Relaxed surfaces of HfTiAs (I4/mmm)

Miller indices refer to the conventional cell with roughly a = 3.8 Å, c = 14.7 Å. A slab's termination, or an adsorbate's site, needn't be the most stable one. Unless it was free, the lattice is the bulk crystal's, which may come from another functional.

A (112) slab (6 As, 6 Hf and 6 Ti atoms), relaxed in r2SCAN:
18
Lattice="5.2978 0 0 0 7.8326 0 0 0 21.1783" pbc="T T F"
As 0 1.97 7.449
Hf 2.649 2.46 7.973
Ti 1.283 7.487 8.098
Ti 4.014 7.487 8.098
Hf 0 4.51 8.528
As 2.649 5.158 8.454
As 2.649 0.887 10.031
Hf 0 1.575 10.247
Ti 1.324 6.489 10.589
Ti 3.973 6.489 10.589
Hf 2.649 3.57 10.931
As 0 4.259 11.147
Hf 2.649 0.635 12.65
As 0 7.82 12.725
Ti 1.366 5.491 13.08
Ti 3.932 5.491 13.08
Hf 0 2.685 13.206
As 2.649 3.175 13.729

A (112) slab with H added as an adsorbate (6 As, 1 H, 6 Hf and 6 Ti atoms), relaxed in r2SCAN with the first 10 atoms held:
19
Lattice="5.2978 0 0 0 7.8326 0 0 0 21.1783" pbc="T T F"
As 0 1.97 6.199
Hf 2.649 2.46 6.723
Ti 1.283 7.487 6.848
Ti 4.014 7.487 6.848
As 2.649 5.158 7.204
Hf 0 4.51 7.278
As 2.649 0.887 8.781
Hf 0 1.575 8.997
Ti 1.324 6.489 9.339
Ti 3.973 6.489 9.339
Hf 2.649 3.575 9.668
As 0 4.249 9.901
Hf 2.649 0.618 11.423
As 0 7.821 11.422
Ti 1.356 5.493 11.81
Ti 3.942 5.493 11.81
Hf 0 2.687 11.959
As 2.649 3.183 12.465
H 2.649 6.704 12.682

A (112) slab with H added as an adsorbate (6 As, 1 H, 6 Hf and 6 Ti atoms), relaxed in r2SCAN with the first 10 atoms held:
19
Lattice="5.2978 0 0 0 7.8326 0 0 0 21.1783" pbc="T T F"
As 0 1.97 6.199
Hf 2.649 2.46 6.723
Ti 1.283 7.487 6.848
Ti 4.014 7.487 6.848
As 2.649 5.158 7.204
Hf 0 4.51 7.278
As 2.649 0.887 8.781
Hf 0 1.575 8.997
Ti 1.324 6.489 9.339
Ti 3.973 6.489 9.339
Hf 2.649 3.572 9.673
As 0 4.253 9.886
Hf 2.649 0.641 11.401
As 0 7.805 11.512
Ti 1.334 5.478 11.838
Ti 3.963 5.479 11.838
Hf 0 2.696 11.978
As 2.649 3.18 12.46
H 0 4.543 12.894

A (112) slab with N added as an adsorbate (6 As, 6 Hf, 1 N and 6 Ti atoms), relaxed in r2SCAN with the first 10 atoms held:
19
Lattice="5.2978 0 0 0 7.8326 0 0 0 21.1783" pbc="T T F"
As 0 1.97 6.199
Hf 2.649 2.46 6.723
Ti 1.283 7.487 6.848
Ti 4.014 7.487 6.848
As 2.649 5.158 7.204
Hf 0 4.51 7.278
As 2.649 0.887 8.781
Hf 0 1.575 8.997
Ti 1.324 6.489 9.339
Ti 3.973 6.489 9.339
Hf 2.649 3.566 9.66
As 0 4.266 9.934
As 0 0.014 11.278
Hf 2.649 0.477 11.586
Ti 1.364 5.543 11.942
Ti 3.935 5.543 11.942
Hf 0 2.656 11.964
As 2.649 3.125 12.463
N 2.65 6.669 12.792
